Crystal record: RbVBr6 (F-43m)

RbVBr6 was built from CsVCl6 (F-43m; itself a constructed crystal) by replacing Cl by Br, then replacing Cs by Rb.

Method
HSE06: hybrid DFT (VASP), gave the structure
r2SCAN: meta-GGA DFT (VASP), relaxed for itself
LDA+U: plane-wave DFT (Quantum ESPRESSO; U = 2.25 eV on V 3d with ortho-atomic projectors), relaxed for itself
PET-OMat-S: machine-learned potential, relaxed for itself

Computing times, on virtual CPUs of a shared Intel Xeon server
Method | k-points | One run
HSE06 (VASP) | 2×2×2 | not given
r2SCAN (VASP) | 5×5×5 | not given
LDA+U (Quantum ESPRESSO) | 5×5×5 | 2.1 min on 2 CPUs
rSCAN (GPAW) | 5×5×5 | not given
TASK (VASP) | 5×5×5 | not given
HSEsol (VASP) | 3×3×3 | not given
PET-OMat-S | n/a | under 1 s on 1 CPU
One run is the wall time to compute the 8-atom cell from scratch, at fixed geometry with those k-points, plus any analysis of its bands, orbitals and charges, which differs between methods. Semilocal runs correct the energies, forces and stresses of HSE06 (VASP) for a coarse k-mesh, and a single run's time leaves them out.

The formation energy's elemental references include the Br2 molecule. Optical values are for the mean permittivity over polarisations, from direct transitions, broadened by 0.1 eV or more, and lack excitons, local fields and phonons. They have a k-mesh of their own (8×8×8), which can leave them a few per cent off. For HSE06 they come from its own bands, often on a coarser mesh. The onset of absorption is not the band gap. In tests on known crystals, it was typically 23% too low in PBEsol and 8% too low in r2SCAN, but 9% too high with the hybrid HSE06. The HSE06 k-mesh is coarse, which can put its gap about 0.05 eV off.

Properties
Property | Method and value
Band gap (eV) | HSE06 gives 1.35, r2SCAN gives 0.46, LDA+U gives 0.16
Formation energy (eV/atom) | HSE06 gives −1.058, r2SCAN gives −1.206, PET-OMat-S gives −1.085
Volume per atom (Å³) | HSE06 gives 37.03, r2SCAN gives 34.98, LDA+U gives 30.01, PET-OMat-S gives 37.60
Onset of strong absorption (10 per μm), in eV | HSE06 gives 1.80, r2SCAN gives 0.97
Reflectance at 589 nm (%) | HSE06 gives 30.3, r2SCAN gives 6.8
Refractive index at 589 nm | HSE06 gives 2.17, r2SCAN gives 1.24

In HSE06 the gap is nearly direct; the valence edge is mainly Br p; the conduction edge is mainly V d. The hybrid HSEsol in the program VASP disagrees on the reflectance at 589 nm, giving 45.5%.

Stability
At 0 K, PBEsol in the program GPAW finds no imaginary vibration at the zone centre.

Structure
The crystal is cubic, F-43m (No. 216), with a = 10.582 Å. Its sites are Br 24g (0.0213, 1/4, 1/4); V 4c (1/4, 1/4, 1/4); Rb 4a (0, 0, 0). V has 6 Br at 2.42 Å.